Relaxed structures from a DFT study of Fe on Cu's site at the 1/2⟨110⟩ edge dislocation in Cu (Fm-3m)

They can include metastable forms and reference structures, such as a clean host or a free molecule. Learned potentials proposed many of the starting structures, and made any amorphous part.

The defect in the dipole's cell (Cu743Fe, net moment 2.5 μB), relaxed in PBEsol with the first 498 atoms held:
744
Lattice="39.2928 0 0 0.0652 24.6673 2.1821 0 0 8.7284" pbc="T T T"
Cu 5.089 1.185 0.643
Cu 7.713 1.241 0.63
Cu 12.999 1.242 0.629
Cu 15.63 1.194 0.639
Cu 10.354 1.254 0.627
Cu 18.799 7.198 0.646
Cu 26.096 0.787 0.714
Cu 28.706 0.751 0.716
Cu 31.32 0.75 0.717
Cu 33.928 0.782 0.716
Cu 23.487 0.863 0.704
Cu 36.534 0.855 0.705
Cu 20.872 0.974 0.684
Cu 39.145 0.963 0.687
Cu 2.47 1.083 0.664
Cu 18.251 1.096 0.66
Cu 4.413 7.314 0.707
Cu 16.393 7.328 0.745
Cu 6.801 7.376 0.841
Cu 14.007 7.36 0.882
Cu 9.194 7.347 0.952
Cu 11.606 7.337 0.968
Cu 11.69 3.262 1.247
Cu 1.09 3.043 1.344
Cu 19.637 3.057 1.338
Cu 3.714 3.163 1.313
Cu 6.355 3.248 1.277
Cu 14.358 3.248 1.267
Cu 17.007 3.177 1.303
Cu 9.016 3.266 1.251
Cu 27.433 2.8 1.384
Cu 30.016 2.782 1.385
Cu 32.599 2.797 1.386
Cu 35.184 2.846 1.381
Cu 22.25 2.94 1.364
Cu 24.846 2.852 1.379
Cu 37.776 2.931 1.367
Cu 0.648 9.191 1.385
Cu 20.147 9.207 1.397
Cu 3.089 9.328 1.43
Cu 17.708 9.346 1.448
Cu 5.526 9.432 1.498
Cu 15.269 9.433 1.52
Cu 2.964 15.559 1.514
Cu 5.437 15.64 1.531
Cu 15.375 15.643 1.532
Cu 17.848 15.568 1.511
Cu 7.921 15.679 1.546
Cu 12.893 15.679 1.548
Cu 10.399 9.442 1.607
Cu 12.832 9.444 1.587
Cu 7.966 9.455 1.571
Cu 10.407 15.689 1.554
Cu 10.356 5.27 1.825
Cu 13.034 5.269 1.841
Cu 4.961 5.233 1.935
Cu 15.742 5.24 1.909
Cu 7.671 5.276 1.856
Cu 21.044 5.02 2.031
Cu 38.989 5.01 2.039
Cu 2.3 5.124 2.001
Cu 18.425 5.138 1.986
Cu 23.625 4.925 2.056
Cu 36.414 4.918 2.061
Cu 1.818 11.341 2.164
Cu 18.982 11.357 2.171
Cu 4.266 11.46 2.203
Cu 6.72 11.522 2.248
Cu 16.533 11.468 2.212
Cu 27.432 23.404 2.246
Cu 30.076 23.39 2.249
Cu 32.718 23.4 2.246
Cu 24.803 23.457 2.235
Cu 35.344 23.451 2.234
Cu 37.963 23.549 2.213
Cu 22.181 23.559 2.213
Cu 1.288 23.669 2.191
Cu 19.561 23.681 2.189
Cu 3.9 23.779 2.171
Cu 16.947 23.789 2.17
Cu 6.506 23.856 2.16
Cu 9.114 23.892 2.158
Cu 11.727 23.894 2.159
Cu 14.338 23.862 2.16
Cu 9.175 11.532 2.286
Cu 11.625 11.528 2.291
Cu 14.078 11.518 2.26
Cu 1.626 17.575 2.27
Cu 19.193 17.585 2.266
Cu 4.123 17.67 2.273
Cu 6.636 17.729 2.274
Cu 14.188 17.732 2.275
Cu 16.699 17.677 2.273
Cu 9.154 17.755 2.276
Cu 11.671 17.755 2.277
Cu 3.779 1.138 2.835
Cu 6.399 1.22 2.817
Cu 14.316 1.224 2.814
Cu 16.941 1.15 2.831
Cu 9.031 1.251 2.81
Cu 11.678 1.251 2.809
Cu 0.765 7.115 2.794
Cu 20.02 7.13 2.805
Cu 3.209 7.248 2.841
Cu 30.013 0.746 2.898
Cu 24.791 0.82 2.893
Cu 27.4 0.765 2.898
Cu 32.625 0.761 2.899
Cu 35.231 0.814 2.894
Cu 22.18 0.915 2.877
Cu 37.838 0.906 2.879
Cu 1.16 1.023 2.858
Cu 19.562 1.036 2.854
Cu 17.591 7.269 2.869
Cu 3.01 13.484 2.937
Cu 17.794 13.494 2.938
Cu 5.608 7.36 2.953
Cu 15.2 7.36 2.996
Cu 5.47 13.57 2.965
Cu 7.936 13.607 2.993
Cu 10.403 13.612 3.007
Cu 12.869 13.604 2.997
Cu 15.334 13.572 2.97
Cu 0.148 19.567 3.039
Cu 20.692 19.578 3.042
Cu 2.738 19.674 3.008
Cu 18.099 19.684 3.009
Cu 5.306 19.753 2.991
Cu 7.864 19.8 2.985
Cu 10.417 19.815 2.985
Cu 12.971 19.803 2.987
Cu 15.529 19.76 2.993
Cu 12.81 7.347 3.118
Cu 7.995 7.365 3.088
Cu 10.399 7.336 3.155
Cu 7.683 3.263 3.444
Cu 10.353 3.264 3.428
Cu 13.026 3.259 3.437
Cu 20.946 2.996 3.534
Cu 39.077 2.984 3.539
Cu 2.4 3.104 3.512
Cu 18.324 3.12 3.504
Cu 5.032 3.214 3.477
Cu 15.685 3.222 3.467
Cu 26.14 2.821 3.565
Cu 28.725 2.787 3.567
Cu 31.308 2.786 3.568
Cu 33.891 2.817 3.567
Cu 23.549 2.892 3.555
Cu 36.479 2.884 3.558
Cu 1.87 9.259 3.587
Cu 18.926 9.278 3.602
Cu 4.307 9.389 3.643
Cu 14.05 9.445 3.74
Cu 16.489 9.4 3.664
Cu 6.747 9.452 3.719
Cu 1.733 15.503 3.684
Cu 19.077 15.513 3.68
Cu 4.199 15.605 3.705
Cu 16.613 15.611 3.704
Cu 6.678 15.664 3.721
Cu 9.164 15.687 3.733
Cu 11.65 15.686 3.735
Cu 14.135 15.665 3.723
Cu 22.108 21.536 3.732
Cu 38.032 21.527 3.731
Cu 1.356 21.648 3.703
Cu 19.487 21.659 3.703
Cu 3.956 21.751 3.683
Cu 6.545 21.821 3.673
Cu 14.296 21.827 3.674
Cu 16.885 21.76 3.683
Cu 9.128 21.856 3.671
Cu 11.711 21.858 3.672
Cu 9.183 9.448 3.778
Cu 11.615 9.441 3.786
Cu 9.018 5.274 4.016
Cu 11.693 5.269 4.009
Cu 17.093 5.196 4.133
Cu 6.315 5.265 4.074
Cu 14.385 5.262 4.051
Cu 22.338 4.968 4.228
Cu 37.699 4.961 4.234
Cu 0.993 5.065 4.204
Cu 19.741 5.077 4.194
Cu 3.622 5.183 4.154
Cu 5.203 23.822 4.347
Cu 15.642 23.831 4.346
Cu 7.809 23.879 4.34
Cu 10.42 23.897 4.341
Cu 13.033 23.882 4.341
Cu 3.041 11.406 4.365
Cu 17.758 11.419 4.373
Cu 5.492 11.499 4.407
Cu 15.305 11.501 4.418
Cu 0.389 17.517 4.444
Cu 20.428 17.526 4.438
Cu 26.115 23.425 4.424
Cu 28.753 23.394 4.43
Cu 31.399 23.391 4.43
Cu 34.033 23.419 4.424
Cu 23.492 23.503 4.407
Cu 36.653 23.495 4.406
Cu 20.87 23.62 4.383
Cu 39.272 23.609 4.384
Cu 2.595 23.727 4.363
Cu 18.253 23.739 4.361
Cu 7.948 11.531 4.452
Cu 10.4 11.53 4.475
Cu 12.851 11.526 4.461
Cu 2.872 17.626 4.455
Cu 17.949 17.636 4.453
Cu 5.379 17.704 4.455
Cu 7.895 17.745 4.457
Cu 12.93 17.747 4.459
Cu 15.445 17.709 4.456
Cu 10.413 17.758 4.459
Cu 20.872 0.974 5.048
Cu 2.47 1.083 5.029
Cu 18.251 1.096 5.024
Cu 5.089 1.185 5.007
Cu 7.713 1.241 4.994
Cu 12.999 1.242 4.993
Cu 15.63 1.194 5.003
Cu 10.354 1.254 4.991
Cu 21.253 7.069 4.975
Cu 38.819 7.058 4.969
Cu 1.993 7.179 4.992
Cu 18.799 7.198 5.011
Cu 26.096 0.787 5.079
Cu 28.706 0.751 5.08
Cu 31.32 0.75 5.081
Cu 33.928 0.782 5.08
Cu 23.487 0.863 5.068
Cu 36.534 0.855 5.07
Cu 39.145 0.963 5.051
Cu 4.413 7.314 5.071
Cu 16.393 7.328 5.109
Cu 1.784 13.423 5.105
Cu 19.02 13.436 5.105
Cu 4.239 13.533 5.133
Cu 16.565 13.54 5.136
Cu 6.801 7.376 5.206
Cu 14.007 7.36 5.246
Cu 6.703 13.594 5.162
Cu 9.17 13.612 5.185
Cu 11.636 13.61 5.187
Cu 14.101 13.593 5.167
Cu 22.005 19.517 5.248
Cu 38.132 19.508 5.243
Cu 1.447 19.623 5.204
Cu 19.391 19.634 5.205
Cu 4.023 19.717 5.18
Cu 16.812 19.727 5.182
Cu 6.586 19.781 5.169
Cu 9.141 19.811 5.166
Cu 11.694 19.812 5.167
Cu 14.249 19.785 5.171
Cu 9.194 7.347 5.316
Cu 11.606 7.337 5.332
Cu 6.355 3.248 5.641
Cu 14.358 3.248 5.632
Cu 9.016 3.266 5.615
Cu 11.69 3.262 5.612
Cu 27.433 2.8 5.749
Cu 35.184 2.846 5.746
Cu 22.25 2.94 5.728
Cu 24.846 2.852 5.743
Cu 37.776 2.931 5.731
Cu 1.09 3.043 5.708
Cu 19.637 3.057 5.702
Cu 3.714 3.163 5.677
Cu 17.007 3.177 5.668
Cu 30.016 2.782 5.75
Cu 32.599 2.797 5.75
Cu 0.648 9.191 5.75
Cu 20.147 9.207 5.761
Cu 3.089 9.328 5.794
Cu 17.708 9.346 5.812
Cu 5.526 9.432 5.862
Cu 15.269 9.433 5.884
Cu 7.966 9.455 5.936
Cu 2.964 15.559 5.878
Cu 5.437 15.64 5.896
Cu 15.375 15.643 5.896
Cu 17.848 15.568 5.875
Cu 7.921 15.679 5.91
Cu 10.407 15.689 5.918
Cu 12.893 15.679 5.912
Cu 23.424 21.477 5.933
Cu 36.717 21.469 5.93
Cu 20.795 21.598 5.898
Cu 39.343 21.589 5.898
Cu 2.658 21.703 5.874
Cu 18.184 21.713 5.874
Cu 5.251 21.791 5.859
Cu 7.837 21.843 5.854
Cu 13.003 21.847 5.855
Cu 15.589 21.798 5.86
Cu 10.42 21.861 5.854
Cu 10.399 9.442 5.971
Cu 12.832 9.444 5.951
Cu 7.671 5.276 6.22
Cu 10.356 5.27 6.189
Cu 13.034 5.268 6.205
Cu 18.425 5.138 6.35
Cu 4.961 5.233 6.299
Cu 15.742 5.24 6.273
Cu 23.625 4.925 6.421
Cu 36.414 4.918 6.425
Cu 21.044 5.02 6.395
Cu 38.989 5.01 6.403
Cu 2.3 5.124 6.365
Cu 1.818 11.341 6.528
Cu 18.982 11.357 6.535
Cu 3.9 23.779 6.536
Cu 16.947 23.789 6.534
Cu 6.506 23.856 6.524
Cu 9.114 23.892 6.523
Cu 11.727 23.894 6.523
Cu 14.338 23.862 6.525
Cu 4.266 11.46 6.567
Cu 6.72 11.522 6.612
Cu 9.175 11.532 6.65
Cu 14.078 11.518 6.624
Cu 16.533 11.468 6.577
Cu 1.626 17.575 6.634
Cu 19.193 17.585 6.631
Cu 4.123 17.67 6.637
Cu 6.636 17.729 6.638
Cu 14.188 17.732 6.639
Cu 16.699 17.677 6.637
Cu 9.154 17.755 6.641
Cu 11.671 17.755 6.642
Cu 27.432 23.404 6.61
Cu 30.076 23.39 6.613
Cu 32.718 23.4 6.61
Cu 24.803 23.457 6.599
Cu 35.344 23.451 6.598
Cu 37.963 23.549 6.577
Cu 22.181 23.559 6.577
Cu 1.288 23.669 6.555
Cu 19.561 23.681 6.553
Cu 11.625 11.528 6.655
Cu 22.18 0.915 7.241
Cu 37.838 0.906 7.243
Cu 1.16 1.023 7.222
Cu 19.562 1.036 7.218
Cu 3.779 1.138 7.199
Cu 6.399 1.22 7.181
Cu 14.316 1.224 7.178
Cu 16.941 1.15 7.195
Cu 9.031 1.251 7.173
Cu 11.678 1.251 7.173
Cu 0.765 7.115 7.157
Cu 20.02 7.13 7.168
Cu 3.209 7.248 7.204
Cu 17.591 7.269 7.233
Cu 30.013 0.746 7.262
Cu 24.791 0.82 7.256
Cu 27.4 0.765 7.262
Cu 32.625 0.761 7.263
Cu 35.231 0.814 7.258
Cu 5.608 7.36 7.316
Cu 3.01 13.484 7.302
Cu 17.794 13.494 7.303
Cu 5.47 13.57 7.33
Cu 15.334 13.572 7.334
Cu 7.864 19.8 7.349
Cu 10.417 19.815 7.349
Cu 15.2 7.36 7.36
Cu 7.936 13.607 7.357
Cu 10.403 13.612 7.371
Cu 12.869 13.604 7.362
Cu 0.148 19.567 7.403
Cu 20.692 19.578 7.406
Cu 2.738 19.674 7.372
Cu 18.099 19.684 7.374
Cu 5.306 19.753 7.355
Cu 12.971 19.803 7.351
Cu 15.529 19.76 7.357
Cu 10.399 7.336 7.519
Cu 12.809 7.347 7.482
Cu 7.995 7.365 7.452
Cu 5.032 3.214 7.841
Cu 15.685 3.222 7.83
Cu 7.683 3.263 7.808
Cu 10.353 3.264 7.792
Cu 13.026 3.259 7.801
Cu 26.14 2.821 7.929
Cu 28.725 2.787 7.931
Cu 31.308 2.786 7.932
Cu 33.891 2.817 7.931
Cu 23.549 2.892 7.919
Cu 36.479 2.884 7.921
Cu 20.946 2.996 7.898
Cu 39.077 2.984 7.902
Cu 2.4 3.104 7.875
Cu 18.324 3.12 7.868
Cu 1.87 9.259 7.951
Cu 18.926 9.278 7.965
Cu 4.307 9.389 8.007
Cu 16.489 9.4 8.028
Cu 1.733 15.503 8.049
Cu 19.077 15.513 8.045
Cu 3.956 21.751 8.048
Cu 6.545 21.821 8.037
Cu 14.296 21.827 8.038
Cu 16.885 21.76 8.048
Cu 9.128 21.856 8.036
Cu 11.711 21.858 8.036
Cu 9.183 9.448 8.142
Cu 14.05 9.445 8.104
Cu 6.747 9.452 8.083
Cu 4.199 15.605 8.07
Cu 16.613 15.611 8.069
Cu 6.678 15.664 8.086
Cu 9.164 15.687 8.098
Cu 11.65 15.686 8.099
Cu 14.135 15.665 8.088
Cu 22.108 21.536 8.097
Cu 38.032 21.527 8.095
Cu 1.356 21.648 8.067
Cu 19.487 21.659 8.067
Cu 11.615 9.441 8.15
Cu 6.315 5.265 8.438
Cu 9.018 5.274 8.38
Cu 11.693 5.269 8.373
Cu 14.385 5.262 8.414
Cu 3.622 5.183 8.518
Cu 17.093 5.196 8.497
Cu 22.338 4.968 8.592
Cu 37.699 4.961 8.597
Cu 0.993 5.065 8.568
Cu 19.741 5.077 8.558
Cu 3.041 11.406 8.729
Cu 17.758 11.419 8.737
Cu 20.87 23.62 8.748
Cu 39.272 23.609 8.749
Cu 2.595 23.727 8.727
Cu 18.253 23.739 8.725
Cu 5.203 23.822 8.711
Cu 15.642 23.831 8.711
Cu 7.809 23.879 8.705
Cu 10.42 23.897 8.706
Cu 13.033 23.882 8.706
Cu 5.492 11.499 8.771
Cu 7.948 11.531 8.816
Cu 10.4 11.53 8.839
Cu 12.851 11.526 8.825
Cu 15.305 11.501 8.782
Cu 0.389 17.517 8.809
Cu 20.428 17.526 8.803
Cu 2.872 17.626 8.82
Cu 17.949 17.636 8.818
Cu 5.379 17.704 8.82
Cu 7.895 17.745 8.822
Cu 12.93 17.747 8.823
Cu 15.445 17.709 8.821
Cu 10.413 17.758 8.824
Cu 26.115 23.425 8.789
Cu 28.753 23.394 8.795
Cu 31.399 23.391 8.795
Cu 34.033 23.419 8.789
Cu 23.492 23.503 8.771
Cu 36.653 23.495 8.771
Cu 21.253 7.069 9.338
Cu 38.819 7.058 9.332
Cu 1.993 7.179 9.356
Cu 1.784 13.423 9.47
Cu 19.02 13.436 9.47
Cu 4.239 13.533 9.498
Cu 16.565 13.54 9.501
Cu 6.703 13.594 9.527
Cu 9.17 13.612 9.549
Cu 14.101 13.593 9.532
Cu 4.023 19.717 9.545
Cu 16.812 19.727 9.546
Cu 6.586 19.781 9.534
Cu 9.141 19.811 9.531
Cu 11.694 19.812 9.532
Cu 14.249 19.785 9.536
Cu 11.636 13.61 9.552
Cu 22.005 19.517 9.613
Cu 38.132 19.508 9.608
Cu 1.447 19.623 9.568
Cu 19.391 19.634 9.57
Cu 2.658 21.703 10.239
Cu 18.184 21.713 10.239
Cu 5.251 21.791 10.224
Cu 7.837 21.843 10.218
Cu 13.003 21.847 10.22
Cu 15.589 21.798 10.224
Cu 10.42 21.861 10.219
Cu 23.424 21.477 10.297
Cu 36.717 21.469 10.295
Cu 20.795 21.598 10.263
Cu 39.343 21.589 10.263
Cu 25.071 9.005 1.345
Cu 27.551 8.964 1.327
Cu 30.038 8.954 1.322
Cu 32.526 8.959 1.327
Cu 35.008 8.998 1.342
Cu 22.6 9.085 1.366
Cu 37.483 9.075 1.359
Cu 25.18 15.216 1.363
Cu 34.923 15.206 1.371
Cu 22.741 15.311 1.433
Cu 37.362 15.303 1.44
Cu 0.509 15.44 1.487
Cu 20.302 15.45 1.482
Cu 28.846 17.306 1.912
Cu 31.258 17.299 1.918
Cu 26.447 17.283 2.006
Cu 33.654 17.269 2.022
Cu 28.745 4.833 2.072
Cu 31.297 4.831 2.073
Cu 26.189 4.862 2.069
Cu 33.852 4.858 2.071
Cu 28.811 11.035 2.052
Cu 31.278 11.032 2.053
Cu 33.745 11.046 2.075
Cu 23.883 11.112 2.106
Cu 26.345 11.054 2.075
Cu 36.209 11.102 2.103
Cu 21.428 11.22 2.137
Cu 38.664 11.207 2.132
Cu 24.061 17.325 2.143
Cu 36.041 17.319 2.157
Cu 21.651 17.459 2.235
Cu 38.456 17.452 2.243
Cu 24.998 6.94 2.784
Cu 27.513 6.899 2.781
Cu 30.029 6.886 2.78
Cu 32.547 6.896 2.782
Cu 35.064 6.934 2.784
Cu 22.495 7.017 2.787
Cu 37.572 7.008 2.784
Cu 25.136 13.148 2.826
Cu 27.595 13.12 2.782
Fe 30.049 13.115 2.765
Cu 32.503 13.112 2.784
Cu 34.962 13.139 2.828
Cu 22.687 13.236 2.871
Cu 37.411 13.226 2.872
Cu 0.563 13.357 2.907
Cu 20.242 13.37 2.907
Cu 23.334 19.458 3.099
Cu 36.807 19.45 3.092
Cu 26.038 19.386 3.183
Cu 28.735 19.375 3.23
Cu 31.408 19.37 3.227
Cu 34.109 19.376 3.174
Cu 23.833 9.04 3.537
Cu 26.311 8.982 3.517
Cu 28.795 8.959 3.506
Cu 31.281 8.956 3.506
Cu 33.767 8.975 3.516
Cu 36.248 9.03 3.533
Cu 26.4 15.201 3.507
Cu 28.834 15.202 3.458
Cu 31.267 15.197 3.46
Cu 33.703 15.19 3.514
Cu 21.37 9.142 3.562
Cu 38.715 9.128 3.552
Cu 36.143 15.245 3.589
Cu 23.96 15.253 3.582
Cu 21.523 15.38 3.643
Cu 38.579 15.371 3.648
Cu 24.744 21.43 3.77
Cu 27.402 21.386 3.801
Cu 30.074 21.38 3.812
Cu 32.745 21.379 3.798
Cu 35.399 21.423 3.766
Cu 27.642 17.298 4.131
Cu 30.052 17.309 4.084
Cu 32.46 17.286 4.143
Cu 24.908 4.889 4.246
Cu 35.132 4.884 4.25
Cu 27.578 11.041 4.245
Cu 30.044 11.034 4.231
Cu 32.511 11.035 4.245
Cu 27.468 4.844 4.253
Cu 30.021 4.828 4.255
Cu 32.574 4.841 4.255
Cu 25.113 11.077 4.272
Cu 34.978 11.068 4.271
Cu 37.439 11.149 4.299
Cu 22.654 11.16 4.303
Cu 0.596 11.273 4.329
Cu 20.204 11.288 4.336
Cu 25.255 17.288 4.257
Cu 34.847 17.277 4.274
Cu 22.862 17.388 4.38
Cu 37.243 17.382 4.392
Cu 26.254 6.915 4.964
Cu 28.771 6.89 4.962
Cu 31.288 6.888 4.963
Cu 33.806 6.91 4.965
Cu 23.745 6.974 4.967
Cu 36.319 6.967 4.966
Cu 26.369 13.129 4.982
Cu 28.823 13.118 4.951
Cu 31.274 13.114 4.952
Cu 33.729 13.12 4.984
Cu 23.915 13.184 5.032
Cu 36.183 13.174 5.034
Cu 21.467 13.3 5.071
Cu 38.631 13.289 5.072
Cu 24.682 19.411 5.323
Cu 35.463 19.403 5.313
Cu 27.391 19.378 5.397
Cu 30.071 19.374 5.417
Cu 32.754 19.37 5.391
Cu 30.051 15.204 5.634
Cu 25.071 9.006 5.709
Cu 27.553 8.967 5.692
Cu 30.038 8.954 5.688
Cu 32.524 8.962 5.692
Cu 35.008 8.998 5.706
Cu 22.6 9.085 5.73
Cu 37.483 9.075 5.723
Cu 25.179 15.216 5.727
Cu 27.618 15.2 5.659
Cu 32.484 15.191 5.664
Cu 34.924 15.207 5.735
Cu 22.741 15.311 5.798
Cu 37.362 15.303 5.804
Cu 20.302 15.45 5.846
Cu 0.509 15.44 5.851
Cu 26.07 21.4 5.97
Cu 28.738 21.383 5.991
Cu 31.411 21.379 5.99
Cu 34.075 21.393 5.967
Cu 28.846 17.306 6.276
Cu 31.258 17.3 6.283
Cu 28.745 4.833 6.436
Cu 31.298 4.831 6.437
Cu 26.189 4.862 6.433
Cu 33.852 4.858 6.436
Cu 28.811 11.035 6.417
Cu 31.277 11.032 6.418
Cu 33.744 11.047 6.439
Cu 26.346 11.055 6.439
Cu 26.448 17.282 6.369
Cu 33.654 17.269 6.385
Cu 23.882 11.111 6.47
Cu 36.209 11.102 6.467
Cu 21.428 11.22 6.501
Cu 38.665 11.208 6.496
Cu 24.061 17.325 6.508
Cu 36.041 17.319 6.523
Cu 21.651 17.46 6.599
Cu 38.456 17.452 6.607
Cu 24.998 6.941 7.148
Cu 27.513 6.899 7.145
Cu 30.029 6.884 7.145
Cu 32.547 6.896 7.146
Cu 35.064 6.935 7.148
Cu 37.572 7.008 7.148
Cu 27.594 13.119 7.146
Cu 30.048 13.114 7.128
Cu 32.503 13.112 7.148
Cu 22.495 7.016 7.151
Cu 25.143 13.148 7.19
Cu 34.955 13.139 7.192
Cu 22.69 13.236 7.234
Cu 37.408 13.226 7.235
Cu 0.561 13.357 7.271
Cu 20.244 13.369 7.271
Cu 26.04 19.383 7.547
Cu 34.107 19.374 7.538
Cu 23.334 19.459 7.464
Cu 36.807 19.451 7.456
Cu 28.734 19.376 7.593
Cu 31.409 19.371 7.59
Cu 28.835 15.202 7.821
Cu 31.267 15.197 7.824
Cu 23.833 9.04 7.901
Cu 26.31 8.982 7.882
Cu 28.795 8.959 7.87
Cu 31.281 8.956 7.87
Cu 33.767 8.975 7.881
Cu 36.248 9.03 7.896
Cu 21.37 9.141 7.926
Cu 38.714 9.128 7.917
Cu 26.4 15.2 7.871
Cu 33.703 15.19 7.878
Cu 23.96 15.253 7.947
Cu 36.143 15.245 7.954
Cu 21.523 15.38 8.007
Cu 38.58 15.372 8.012
Cu 24.745 21.429 8.134
Cu 35.398 21.421 8.131
Cu 27.402 21.387 8.165
Cu 30.074 21.38 8.177
Cu 32.746 21.38 8.163
Cu 30.052 17.308 8.447
Cu 27.644 17.294 8.495
Cu 32.459 17.283 8.506
Cu 27.468 4.844 8.617
Cu 30.021 4.827 8.619
Cu 32.574 4.841 8.619
Cu 24.908 4.889 8.609
Cu 35.133 4.883 8.613
Cu 27.578 11.041 8.608
Cu 30.044 11.03 8.596
Cu 32.511 11.035 8.608
Cu 25.113 11.076 8.636
Cu 34.978 11.068 8.635
Cu 25.255 17.287 8.622
Cu 34.846 17.276 8.638
Cu 37.439 11.149 8.664
Cu 22.653 11.16 8.668
Cu 0.596 11.273 8.693
Cu 20.204 11.288 8.7
Cu 22.862 17.388 8.744
Cu 37.243 17.383 8.756
Cu 26.253 6.913 9.328
Cu 28.771 6.89 9.326
Cu 31.288 6.888 9.327
Cu 33.807 6.908 9.329
Cu 23.744 6.974 9.331
Cu 36.32 6.967 9.33
Cu 28.823 13.114 9.315
Cu 31.274 13.111 9.316
Cu 26.369 13.128 9.35
Cu 33.729 13.119 9.353
Cu 23.915 13.184 9.394
Cu 36.183 13.174 9.396
Cu 21.467 13.3 9.436
Cu 38.631 13.289 9.436
Cu 24.682 19.411 9.687
Cu 35.463 19.403 9.677
Cu 27.391 19.377 9.76
Cu 30.071 19.373 9.78
Cu 32.754 19.368 9.754
Cu 27.618 15.2 10.021
Cu 30.051 15.199 10
Cu 32.484 15.191 10.027
Cu 26.07 21.399 10.334
Cu 34.075 21.392 10.331
Cu 28.738 21.382 10.356
Cu 31.411 21.378 10.354
